Relaxed structures: amorphous SiO2/HfO2 with an oxide layer of 75% C and 25% Ge

Each slab has the added oxide between SiO2 below and HfO2 above. Learned potentials melted, quenched and relaxed it. DFT then relaxed only its middle, for up to 12 steps.

A slab (C6Ge2Hf24O112Si24), relaxed in r2SCAN:
168
Lattice="10.5 0 0 0 10.5 0 0 0 30" pbc="T T F"
O 3.287 2.171 5.222
O 3.533 9.895 5.167
O 1.272 0.677 5.255
O 3.229 7.18 5.516
O 9.991 2.781 5.609
O 2.45 4.68 5.733
Si 2.821 0.724 5.769
O 5.011 3.895 5.91
O 9.232 0.253 5.958
Si 0.002 1.269 6.016
O 7.404 2.807 6.066
Si 3.462 3.5 6.129
Si 3.416 8.642 6.197
Si 2.376 6.126 6.427
Si 8.826 3.444 6.537
O 8.62 5.064 6.636
O 0.836 6.633 6.589
Si 6.089 3.212 6.913
O 1.993 8.897 6.993
O 4.726 8.61 7.13
O 7.237 9.408 7.084
O 6.768 6.92 7.33
Si 8.752 9.887 7.258
O 3.221 0.674 7.376
O 9.786 8.64 7.43
Si 0.744 7.982 7.519
O 0.48 1.343 7.576
O 5.498 1.942 7.736
O 3.233 3.182 7.728
Si 6.188 8.374 7.748
Si 7.53 5.58 7.752
O 3.021 6.167 7.942
O 6.457 4.384 7.965
O 9.069 2.975 8.079
Si 3.953 1.817 8.277
O 8.807 0.345 8.577
Si 9.789 1.639 8.636
O 1.145 7.624 9.058
O 8.204 5.727 9.24
Si 2.4 6.646 9.355
O 6.148 8.577 9.366
O 3.89 1.657 9.88
O 10.406 1.818 10.081
O 3.69 7.236 10.122
O 1.826 5.457 10.287
O 5.927 5.644 10.513
O 7.407 3.513 10.617
Si 7.46 5.146 10.552
Si 6.025 8.998 10.955
Si 4.741 6.53 11.148
O 4.846 10.106 11.089
Si 4.432 1.119 11.331
O 7.464 9.391 11.518
Si 9.941 1.923 11.6
O 2.297 3.339 11.633
Si 2.363 4.945 11.704
O 8.42 1.422 11.816
O 5.704 1.969 11.87
Si 7.2 2.503 11.883
O 8.291 5.575 11.924
O 5.463 7.751 11.878
O 9.95 3.511 12.005
O 3.847 5.506 12.041
O 0.661 1.271 12.447
O 3.297 1.234 12.525
Si 1.988 2.171 12.708
Si 8.862 4.376 12.851
O 1.44 5.434 12.954
C 7.655 9.564 12.986
O 7.581 3.421 13.217
O 8.761 9.16 13.326
O 6.714 10.066 13.615
O 1.574 3.031 14.084
Si 0.882 4.51 14.13
O 9.75 4.687 14.206
O 1.857 8.567 14.269
C 2.046 9.61 14.735
O 6.319 7.905 15.099
O 2.245 0.145 15.232
C 5.88 8.955 15.313
O 9.863 1.277 15.414
O 3.561 4.717 15.552
O 1.331 5.193 15.595
O 5.239 9.855 15.745
O 6.679 5.072 15.776
C 2.567 5.389 16.04
C 9.301 2.032 16.077
O 5.812 2.144 16.136
C 7.586 5.669 16.194
O 8.75 2.841 16.745
O 8.481 6.245 16.651
Hf 4.885 3.781 16.807
O 2.737 6.248 16.938
Ge 6.139 0.798 17.187
O 7.525 10.244 17.185
O 3.628 2.704 17.672
O 4.87 0.352 18.411
O 4.85 4.994 18.438
O 6.802 1.832 18.549
O 7.342 4.602 18.733
O 9.761 8.025 18.741
O 2.028 8.155 18.743
O 7.277 7.917 18.772
O 2.152 1.072 18.944
O 9.546 1.064 18.856
O 9.829 4.56 18.861
O 4.499 8.053 18.85
Hf 8.478 9.65 18.865
O 2.279 4.444 19.047
Hf 3.195 6.391 19.014
Hf 8.477 2.913 19.176
Hf 8.494 6.299 19.162
Hf 3.201 9.75 19.16
Ge 2.88 2.741 19.276
Hf 5.821 1.132 20.247
Hf 5.872 4.634 20.23
O 6.985 9.954 20.235
Hf 0.507 0.99 20.323
Hf 0.596 8.094 20.282
Hf 5.889 8.075 20.255
O 4.343 2.748 20.41
Hf 0.658 4.58 20.355
O 1.707 6.362 20.47
O 1.641 2.742 20.646
O 6.997 6.288 20.601
O 1.707 9.8 20.61
O 6.971 2.875 20.68
O 4.437 6.24 20.714
O 9.672 9.764 20.722
O 9.678 2.807 20.798
O 9.696 6.336 20.779
O 4.442 9.886 20.759
O 0.307 1.054 22.418
O 5.555 1.064 22.404
O 0.309 4.556 22.42
O 5.556 4.561 22.404
O 0.308 8.058 22.421
O 5.557 8.063 22.4
O 3.028 1.058 22.599
O 8.281 1.067 22.61
O 3.031 4.561 22.602
O 8.282 4.564 22.609
O 3.028 8.061 22.598
O 8.284 8.066 22.609
Hf 4.148 2.811 22.885
Hf 9.399 2.814 22.905
Hf 4.147 6.313 22.885
Hf 9.399 6.314 22.905
Hf 4.147 9.811 22.883
Hf 9.399 9.817 22.903
Hf 1.566 1.057 23.998
Hf 6.807 1.066 23.992
Hf 1.568 4.558 24
Hf 6.809 4.565 23.992
Hf 1.567 8.059 23.999
Hf 6.809 8.066 23.989
O 0.276 2.808 24.373
O 2.718 2.808 24.417
O 5.517 2.818 24.36
O 7.959 2.817 24.427
O 0.271 6.306 24.378
O 2.714 6.312 24.417
O 5.516 6.318 24.359
O 7.956 6.316 24.422
O 0.272 9.814 24.377
O 2.715 9.806 24.417
O 5.516 9.816 24.356
O 7.956 9.817 24.423

A slab (C6Ge2Hf24O112Si24), relaxed in r2SCAN:
168
Lattice="10.5 0 0 0 10.5 0 0 0 30" pbc="T T F"
O 6.418 1.572 5.28
O 6.151 4.342 5.306
O 4.098 6.416 5.282
O 1.29 6.825 5.326
O 9.166 7.465 5.426
O 8.534 3.008 5.453
O 7.341 9.453 5.587
Si 6.956 3.012 5.85
O 4.811 10.078 5.846
O 0.769 2.7 5.852
O 10.021 4.987 5.915
Si 5.498 5.743 5.914
O 6.619 6.899 5.858
Si 6.309 0.128 6.04
Si 2.75 7.057 6.021
Si 10.364 6.546 6.056
Si 7.791 7.989 6.14
O 2.642 0.963 6.31
Si 9.867 3.431 6.261
O 2.774 8.665 6.251
Si 3.431 10.082 6.674
Si 2.055 2.389 6.809
O 3.116 3.634 6.829
O 5.06 5.32 7.42
O 2.64 6.227 7.414
O 6.863 2.955 7.483
O 6.517 0.387 7.625
O 10.346 6.828 7.667
O 8.091 8.083 7.748
O 9.66 3.035 7.836
Si 3.524 4.917 7.773
O 3.594 10.123 8.281
O 1.585 2.335 8.367
Si 6.589 1.735 8.51
Si 9.029 7.041 8.587
O 8.13 5.674 8.761
Si 0.148 2.671 9.028
O 5.128 1.96 9.2
O 3.289 4.593 9.343
O 7.557 1.197 9.698
O 5.822 6.616 9.738
O 9.684 8.045 9.775
Si 3.193 9.674 9.794
O 10.208 1.372 9.869
O 1.667 9.114 9.901
O 0.141 3.931 10.048
Si 7.077 5.537 10.023
O 4.08 8.455 10.419
O 6.693 4.123 10.492
O 3.442 0.531 10.675
Si 4.611 1.692 10.699
Si 0.33 8.705 10.721
Si 4.901 7.157 10.93
Si 3.408 4.495 10.953
O 7.926 6.58 11.067
Si 7.303 0.55 11.154
O 7.488 9.416 11.295
O 4.059 3.057 11.369
Si 10.034 1.125 11.453
O 4.027 5.905 11.511
O 5.811 1.018 11.624
Si 0.467 3.968 11.627
O 10.492 10.061 11.618
O 1.991 4.449 11.769
O 0.536 7.536 11.867
Si 7.464 7.891 11.88
O 8.517 1.166 12.048
O 0.29 2.408 12.185
O 5.868 7.645 12.199
O 10.03 5.09 12.384
Si 10.023 6.674 12.792
O 8.649 7.688 13.076
O 3.462 0.071 13.67
C 4.579 10.214 13.796
O 5.651 9.848 13.976
O 5.766 5.546 14.199
C 4.834 6.211 14.392
O 10.486 6.706 14.369
O 3.9 6.851 14.668
O 9.97 3.048 14.798
O 0.833 9.578 14.995
Hf 9.914 8.306 15.358
O 2.487 2.423 15.646
Hf 2.159 0.365 15.666
C 10.181 3.655 15.74
O 8.211 9.608 15.659
O 7.848 6.87 15.867
C 7.754 5.713 15.974
O 7.666 4.568 16.107
O 3.95 10.443 16.346
C 7.989 0.104 16.404
O 6.769 0.537 16.588
O 10.396 4.287 16.707
O 4.234 4.453 16.789
O 8.93 0.739 16.997
Ge 3.057 3.043 17.118
O 10.381 7.691 17.132
O 5.406 6.268 17.347
O 1.224 0.545 17.361
C 4.399 5.509 17.483
Hf 5.17 0.279 17.83
O 3.981 2.044 18.272
O 1.917 3.572 18.336
O 3.539 5.939 18.369
O 6.2 9.102 18.423
Hf 10.226 0.374 18.637
O 8.96 5.861 18.617
O 8.906 9.194 18.608
O 3.744 9.347 18.679
O 9.512 2.441 18.866
Ge 10.077 7.6 18.88
Hf 4.885 7.697 18.928
Hf 10.388 4.298 19.03
O 0.82 6.251 19.307
O 0.731 8.963 19.41
O 6.639 0.832 19.542
O 6.758 4.019 19.696
O 1.312 0.907 19.971
Hf 7.583 9.416 20.006
Hf 2.69 2.407 20.091
Hf 7.834 2.364 20.071
Hf 7.674 5.723 20.135
Hf 2.436 9.657 20.15
Hf 2.483 5.602 20.212
O 6.389 7.348 20.18
O 1.227 3.996 20.547
O 3.515 7.539 20.519
O 9.054 7.577 20.526
O 8.977 0.491 20.559
O 3.77 0.694 20.641
O 3.814 4.111 20.585
O 9.098 4.208 20.652
O 2.605 2.354 22.23
O 7.855 2.354 22.233
O 2.605 5.857 22.23
O 7.855 5.855 22.232
O 2.606 9.354 22.229
O 7.856 9.353 22.232
O 5.134 2.354 22.428
O 10.383 2.352 22.432
O 5.134 5.853 22.427
O 10.383 5.851 22.43
O 5.133 9.354 22.426
O 10.384 9.352 22.429
Hf 4.023 0.605 22.714
Hf 9.273 0.6 22.717
Hf 4.022 4.104 22.713
Hf 9.271 4.101 22.718
Hf 4.021 7.603 22.712
Hf 9.271 7.601 22.717
Hf 1.359 2.351 23.817
Hf 6.608 2.352 23.817
Hf 1.359 5.851 23.817
Hf 6.608 5.853 23.817
Hf 1.36 9.35 23.816
Hf 6.607 9.353 23.816
O 0.214 0.6 24.242
O 2.656 0.603 24.186
O 5.463 0.604 24.239
O 7.904 0.602 24.19
O 0.213 4.101 24.245
O 2.654 4.103 24.185
O 5.463 4.104 24.241
O 7.904 4.104 24.191
O 0.215 7.601 24.242
O 2.655 7.604 24.188
O 5.463 7.604 24.239
O 7.904 7.604 24.192

A slab (C6Ge2Hf24O112Si24), relaxed in r2SCAN:
168
Lattice="10.5 0 0 0 10.5 0 0 0 30" pbc="T T F"
O 5.259 4.156 5.336
O 2.559 4.74 5.267
O 4.433 6.752 5.28
O 10.474 4.151 5.604
Si 4.066 5.213 5.714
O 2.59 8.597 5.713
O 5.955 1.586 5.821
O 5.133 9.379 5.776
O 7.864 3.404 6.014
O 10.284 9.016 5.991
Si 4.122 8.143 6.12
Si 6.244 3.152 6.201
Si 1.242 4.993 6.218
O 0.971 6.608 6.25
O 7.634 10.082 6.278
Si 6.064 0.06 6.435
Si 1.165 8.214 6.421
Si 9.262 3.897 6.678
Si 8.955 9.348 6.917
O 3.843 5.244 7.313
O 9.126 5.378 7.32
O 8.441 7.936 7.491
O 5.896 3.523 7.747
O 4.256 7.725 7.718
O 1.379 4.453 7.77
O 5.434 0.229 7.935
O 9.848 2.943 7.893
O 1.408 8.662 7.954
O 6.817 6.023 8.094
O 9.446 10.3 8.131
Si 8.358 6.497 8.171
Si 3.867 6.323 8.507
Si 6.134 4.733 8.808
Si 0.545 3.571 8.867
O 2.402 6.463 9.145
Si 1.768 7.929 9.325
Si 5.892 0.549 9.469
O 7.5 0.728 9.502
O 4.844 5.507 9.504
O 1.651 2.688 9.616
O 8.791 6.481 9.713
Si 8.882 10.448 9.657
O 5.313 1.936 10.083
O 7.012 4.287 10.066
O 10.431 4.515 10.091
O 0.406 7.863 10.116
O 2.843 8.649 10.234
O 8.614 9.015 10.442
O 5.494 9.832 10.456
O 2.832 0.634 10.586
O 9.912 0.746 10.591
Si 9.427 7.65 10.622
Si 2.274 2.086 10.991
Si 9.73 5.111 11.438
Si 2.634 9.737 11.385
Si 5.066 2.27 11.676
O 3.522 2.837 11.699
Si 6.941 4.564 11.68
O 9.627 6.692 11.921
Si 0.156 0.58 12.04
O 8.517 4.271 12.048
O 1.147 9.776 11.998
O 1.082 1.925 12.083
O 6.509 6.028 12.117
Si 5.311 9.85 12.098
O 2.597 5.788 12.243
O 5.994 3.427 12.285
O 5.437 0.927 12.507
C 1.612 5.285 12.473
O 3.775 9.467 12.461
O 0.574 4.725 12.65
O 6.322 8.768 12.702
O 9.665 0.357 13.244
Ge 6.132 7.165 13.422
O 4.5 6.867 13.961
O 7.31 6.943 14.64
O 1.4 6.773 14.651
O 9.47 8.628 14.746
Si 9.937 10.173 14.736
O 9.418 3.538 14.976
O 2.166 3.724 15.176
C 4.05 7.338 15.233
O 3.69 8.552 15.208
O 0.937 10.327 15.189
C 8.296 3.761 15.392
C 0.665 6.404 15.504
O 8.898 0.574 15.648
O 7.102 9.679 15.57
O 7.156 3.975 15.72
Ge 8.052 8.143 15.715
C 7.608 0.345 15.941
C 1.583 3.151 15.999
O 4.029 6.531 16.138
O 10.406 6.034 16.308
O 6.96 1.22 16.479
Hf 2.443 9.78 16.461
O 3.576 0.8 16.577
O 0.949 2.56 16.77
O 8.219 7.654 17.294
O 2.498 8.325 17.809
O 2.191 5.312 18.14
O 1.685 0.207 18.213
O 8.49 5.13 18.22
O 8.828 2.431 18.316
O 5.474 2.488 18.347
O 5.362 5.256 18.314
O 5.415 7.768 18.277
O 8.861 10.392 18.351
Hf 3.886 1.253 18.539
Hf 3.689 6.608 18.498
O 5.486 10.478 18.463
Hf 7.04 6.431 18.623
Hf 10.432 1.227 18.662
Hf 7.145 1.361 18.782
O 0.406 2.893 19.584
O 3.359 2.903 19.593
O 0.191 8.187 19.72
Hf 5.323 3.932 19.833
Hf 8.928 4.025 19.751
Hf 1.822 4.343 19.823
Hf 1.91 9.158 19.791
O 7.309 7.997 19.934
Hf 5.434 9.069 19.852
Hf 8.976 9.122 19.926
O 7.137 2.847 20.144
O 3.566 8.002 20.064
O 3.581 0.08 20.216
O 0.076 0.186 20.338
O 7.037 5.343 20.342
O 3.672 5.384 20.309
O 7.157 0.044 20.36
O 0.059 5.276 20.354
O 1.865 4.179 21.971
O 5.366 4.179 21.971
O 8.867 4.178 21.97
O 1.866 9.428 21.973
O 5.364 9.428 21.973
O 8.868 9.428 21.973
O 1.866 1.453 22.165
O 5.366 1.454 22.167
O 8.863 1.454 22.165
O 1.865 6.705 22.163
O 5.366 6.705 22.166
O 8.865 6.704 22.165
Hf 0.114 0.339 22.455
Hf 3.615 0.339 22.456
Hf 7.114 0.339 22.456
Hf 0.115 5.589 22.453
Hf 3.615 5.59 22.453
Hf 7.115 5.59 22.454
Hf 1.866 2.925 23.554
Hf 5.366 2.925 23.555
Hf 8.865 2.926 23.554
Hf 1.866 8.175 23.555
Hf 5.366 8.175 23.556
Hf 8.867 8.175 23.556
O 0.114 4.219 23.928
O 3.614 4.219 23.928
O 7.117 4.218 23.927
O 0.116 9.469 23.93
O 3.615 9.469 23.931
O 7.115 9.468 23.93
O 0.115 1.778 23.977
O 3.615 1.778 23.98
O 7.115 1.777 23.983
O 0.116 7.027 23.979
O 3.615 7.027 23.98
O 7.116 7.027 23.982

A slab (C6Ge2Hf24O112Si24), relaxed in r2SCAN:
168
Lattice="10.5 0 0 0 10.5 0 0 0 30" pbc="T T F"
O 8.712 0.802 5.25
O 3.571 0.845 5.417
O 0.924 1.578 5.364
O 3.072 6.178 5.405
O 9.361 3.34 5.492
O 2.744 3.464 5.505
O 6.132 10.405 5.648
O 8.337 8.736 5.691
Si 9.87 1.815 5.829
O 0.664 5.128 5.813
Si 2.43 1.911 5.934
O 8.807 6.131 5.901
O 4.128 8.732 5.875
Si 7.721 10.218 5.993
Si 2.249 4.91 6.054
Si 9.651 4.77 6.235
Si 4.583 10.281 6.175
Si 3.612 7.319 6.462
Si 8.448 7.494 6.731
O 4.711 6.505 7.34
O 9.931 1.533 7.433
O 7.008 7.413 7.425
O 2.352 7.602 7.471
O 2.51 1.845 7.561
O 7.852 10.403 7.606
O 2.392 4.998 7.679
O 4.439 0.126 7.777
O 9.295 4.494 7.808
O 9.434 7.773 8.009
O 7.606 2.42 8.102
O 6.715 4.896 8.19
Si 6.062 6.389 8.2
Si 8.604 1.15 8.287
Si 2.115 6.365 8.51
Si 3.667 1.329 8.579
Si 7.96 3.932 8.56
O 4.771 2.489 8.955
O 0.642 6.309 9.13
Si 9.943 7.317 9.46
O 3.001 0.546 9.827
O 9.147 0.916 9.778
O 3.072 6.747 9.761
O 5.818 6.676 9.774
O 8.252 3.881 10.14
O 2.917 4.047 10.304
O 8.753 6.562 10.259
Si 4.335 3.219 10.395
O 10.454 8.458 10.523
O 0.338 3.969 10.631
O 5.542 4.191 10.815
Si 5.673 5.787 11.126
O 6.528 0.712 11.217
Si 9.863 1.046 11.223
O 0.982 1.175 11.164
Si 2.619 1.057 11.321
Si 9.372 3.799 11.285
Si 1.72 4.293 11.393
Si 3.005 6.783 11.368
O 3.88 2.114 11.507
O 1.762 5.856 11.853
Si 8.464 6.364 11.855
C 6.267 10.291 11.863
O 9.306 2.357 12.004
O 4.362 6.164 11.961
O 2.948 8.252 11.976
O 6.898 6.153 12.092
Si 10.029 8.804 12.078
O 9.353 10.266 12.066
O 9.16 4.99 12.355
O 6.005 9.364 12.499
O 9.013 7.668 12.618
O 2.792 0.171 12.655
O 1.88 3.338 12.679
O 0.763 8.92 13.096
Si 2.348 9.195 13.127
O 5.522 4.468 14.195
Ge 1.497 3.043 14.399
O 0.595 4.804 14.572
O 2.892 9.02 14.637
C 1.706 5.32 14.927
O 1.806 6.597 14.964
O 2.694 4.53 15.126
C 5.813 4.524 15.303
O 8.938 8.721 15.445
O 8.47 6.602 15.882
Ge 2.684 7.854 15.914
C 8.18 7.882 15.923
O 9.268 1.893 16.093
O 5.528 1.204 16.216
O 6.133 4.583 16.427
C 10.228 1.426 16.534
O 4.252 7.452 16.495
O 7.082 8.232 16.49
C 4.54 0.92 16.749
O 0.71 0.949 16.958
O 1.467 8.193 17.072
O 3.53 0.626 17.237
O 0.226 4.662 17.506
Hf 8.906 5.354 17.472
Hf 5.66 7.655 17.875
O 8.052 3.797 18.476
O 7.239 6.299 18.5
O 9.7 6.667 18.771
O 5.106 9.253 18.788
O 2.269 2.626 18.889
O 5.11 2.997 18.883
O 4.75 6.086 18.872
Hf 0.797 8.064 18.93
O 10.12 9.826 18.924
O 10.317 2.54 19.218
Hf 6.191 4.587 19.224
Hf 1.073 4.252 19.298
Hf 1.154 0.883 19.393
O 1.892 6.422 19.467
O 2.195 9.419 19.498
O 7.942 1.142 20.417
Hf 3.8 2.708 20.354
Hf 8.764 2.983 20.387
Hf 3.996 9.813 20.391
Hf 3.591 6.12 20.519
Hf 8.633 6.581 20.521
O 7.651 8.266 20.451
Hf 8.868 9.864 20.511
O 2.666 0.984 20.717
O 2.572 4.345 20.708
O 7.612 4.705 20.748
O 10.223 4.568 20.834
O 5.08 1.003 20.932
O 10.242 8.011 20.928
O 10.457 0.82 21.013
O 5.028 4.568 20.954
O 4.514 7.947 21.003
O 3.838 2.765 22.586
O 9.093 2.783 22.586
O 3.844 6.254 22.592
O 9.096 6.283 22.584
O 3.837 9.777 22.595
O 9.09 9.772 22.594
O 1.115 2.776 22.788
O 6.367 2.774 22.773
O 1.123 6.277 22.784
O 6.369 6.27 22.775
O 1.116 9.774 22.8
O 6.362 9.775 22.789
Hf 0.003 1.026 23.078
Hf 5.246 1.026 23.076
Hf 0.003 4.529 23.071
Hf 5.247 4.521 23.07
Hf 0.003 8.024 23.083
Hf 5.255 8.02 23.073
Hf 2.587 2.772 24.175
Hf 7.831 2.778 24.166
Hf 2.586 6.268 24.177
Hf 7.837 6.274 24.166
Hf 2.588 9.772 24.183
Hf 7.834 9.776 24.174
O 9.123 1.032 24.54
O 3.877 4.512 24.546
O 9.123 4.533 24.537
O 3.878 8.016 24.54
O 9.126 8.025 24.549
O 1.436 1.027 24.608
O 3.877 1.025 24.552
O 6.684 1.031 24.599
O 1.433 4.526 24.604
O 6.682 4.525 24.595
O 1.438 8.018 24.613
O 6.688 8.022 24.598

A slab (C6Ge2Hf24O112Si24), relaxed in r2SCAN:
168
Lattice="10.5 0 0 0 10.5 0 0 0 30" pbc="T T F"
O 4.519 5.859 5.203
O 6.736 7.377 5.342
O 4.384 8.617 5.305
O 4.951 3.143 5.538
O 5.227 0.574 5.74
O 8.844 5.83 5.68
Si 5.155 7.275 5.726
O 8.979 3.137 5.879
O 2.621 10.382 5.992
O 0.638 4.596 6.137
Si 4.517 4.554 6.194
Si 4.161 9.939 6.211
Si 8.043 7.101 6.277
O 9.036 8.365 6.339
O 8.569 0.456 6.386
O 1.422 2.11 6.447
Si 9.541 4.578 6.396
Si 5.426 1.963 6.555
Si 8.461 1.982 6.901
O 3.075 4.313 6.887
Si 1.598 0.597 7.028
Si 1.624 3.633 7.001
O 6.899 2.22 7.12
Si 9.264 9.726 7.175
O 0.322 10.137 7.22
O 5.689 4.797 7.301
O 5.017 7.252 7.352
O 7.51 6.721 7.774
O 4.508 1.939 7.909
O 4.37 9.854 7.851
O 9.303 4.631 8.029
Si 6.006 6.187 8.073
O 9.339 2.092 8.282
O 2.257 0.732 8.506
O 1.1 3.578 8.554
O 8.564 9.489 8.643
Si 3.866 0.668 8.692
Si 10.008 3.449 8.914
O 6.083 6.06 9.677
O 1.56 6.854 10.16
O 4.277 7.629 10.232
Si 8.547 9.024 10.192
O 3.959 0.452 10.284
O 9.649 7.849 10.298
O 9.785 3.758 10.471
O 3.329 4.995 10.523
O 7.039 8.424 10.607
Si 3.071 6.613 10.693
Si 5.838 7.279 10.727
O 1.247 0.956 11.046
O 9.173 10.248 11.129
Si 0.47 7.551 11.154
Si 2.868 0.949 11.405
O 3.438 2.446 11.645
O 1.3 8.806 11.722
Si 3.027 3.991 11.797
Si 10.365 0.587 11.902
O 6.704 3.322 11.92
Si 10.326 3.522 11.982
O 1.407 3.908 12.037
O 9.799 2.039 12.338
C 6.559 2.233 12.287
O 5.684 6.686 12.251
O 3.065 6.855 12.306
O 10.43 6.777 12.461
O 6.42 1.137 12.651
O 2.968 10.494 12.723
O 3.988 4.589 12.985
Si 4.349 6.193 13.091
Si 1.71 9.53 13.137
O 9.676 4.445 13.162
O 0.35 10.426 13.319
Si 10.379 5.788 13.712
O 1.349 5.595 14.338
O 2.017 8.614 14.406
O 4.225 6.7 14.598
O 7.791 9.549 14.697
O 9.459 6.383 14.964
O 7.201 3.728 15.166
C 7.192 10.357 15.223
Hf 2.369 6.883 15.334
O 6.583 0.674 15.767
O 3.527 0.81 15.872
C 9.769 6.976 16.117
C 7.626 3.552 16.216
O 0.479 7.242 16.392
O 9.224 0.673 16.85
O 2.92 5.496 16.766
C 3.799 0.296 16.878
O 8.807 7.238 16.864
O 8.069 3.369 17.28
O 4.397 3.935 17.43
Ge 0.255 0.976 17.593
O 1.099 2.473 17.605
C 3.38 4.677 17.586
O 7.164 9.201 17.907
O 1.218 10.056 17.856
O 4.128 10.263 17.879
Hf 7.925 0.308 18.389
O 2.808 4.597 18.79
Hf 8.216 7.804 18.882
O 6.613 6.768 19.015
O 10.14 6.997 19.138
O 2.657 7.497 19.072
O 9.704 1.618 19.191
O 6.494 1.651 19.238
Hf 1.008 8.52 19.246
O 9.997 4.271 19.338
O 9.475 9.55 19.313
O 6.532 4.231 19.397
O 3.074 2.043 19.494
Hf 1.266 3.264 19.525
Hf 4.78 3.289 19.486
Hf 8.268 3.362 19.757
O 1.271 10.044 20.636
O 7.691 10.379 20.6
O 4.503 4.823 20.684
Hf 6.386 5.939 20.733
Hf 3.007 6.316 20.661
Hf 2.98 0.61 20.845
O 1.426 4.862 20.85
Hf 10.082 5.86 20.79
O 4.74 10.196 20.802
Hf 9.811 0.501 20.871
Ge 6.163 0.73 20.949
O 8.26 4.848 21.082
O 8.244 7.369 21.067
O 1.073 2.037 21.174
O 4.739 7.254 21.25
O 1.169 7.413 21.209
O 4.974 2.161 21.263
O 8.435 2.156 21.314
O 2.987 0.976 22.878
O 6.479 0.974 22.879
O 9.974 0.974 22.88
O 2.983 6.232 22.853
O 6.477 6.228 22.857
O 9.975 6.229 22.854
O 2.984 3.503 23.063
O 6.479 3.501 23.073
O 9.98 3.5 23.068
O 2.986 8.759 23.051
O 6.488 8.757 23.054
O 9.984 8.758 23.052
Hf 1.234 7.643 23.331
Hf 4.735 7.64 23.333
Hf 8.234 7.639 23.335
Hf 1.232 2.388 23.36
Hf 4.731 2.385 23.365
Hf 8.229 2.386 23.366
Hf 2.983 4.981 24.442
Hf 6.479 4.981 24.449
Hf 9.981 4.98 24.444
Hf 2.987 10.218 24.455
Hf 6.486 10.218 24.458
Hf 9.984 10.218 24.457
O 1.233 1.014 24.83
O 4.733 1.012 24.839
O 8.229 1.015 24.84
O 1.23 6.272 24.803
O 4.729 6.272 24.81
O 8.229 6.273 24.811
O 1.233 3.833 24.878
O 4.728 3.83 24.885
O 8.231 3.833 24.883
O 1.236 9.07 24.869
O 4.737 9.069 24.869
O 8.238 9.069 24.874
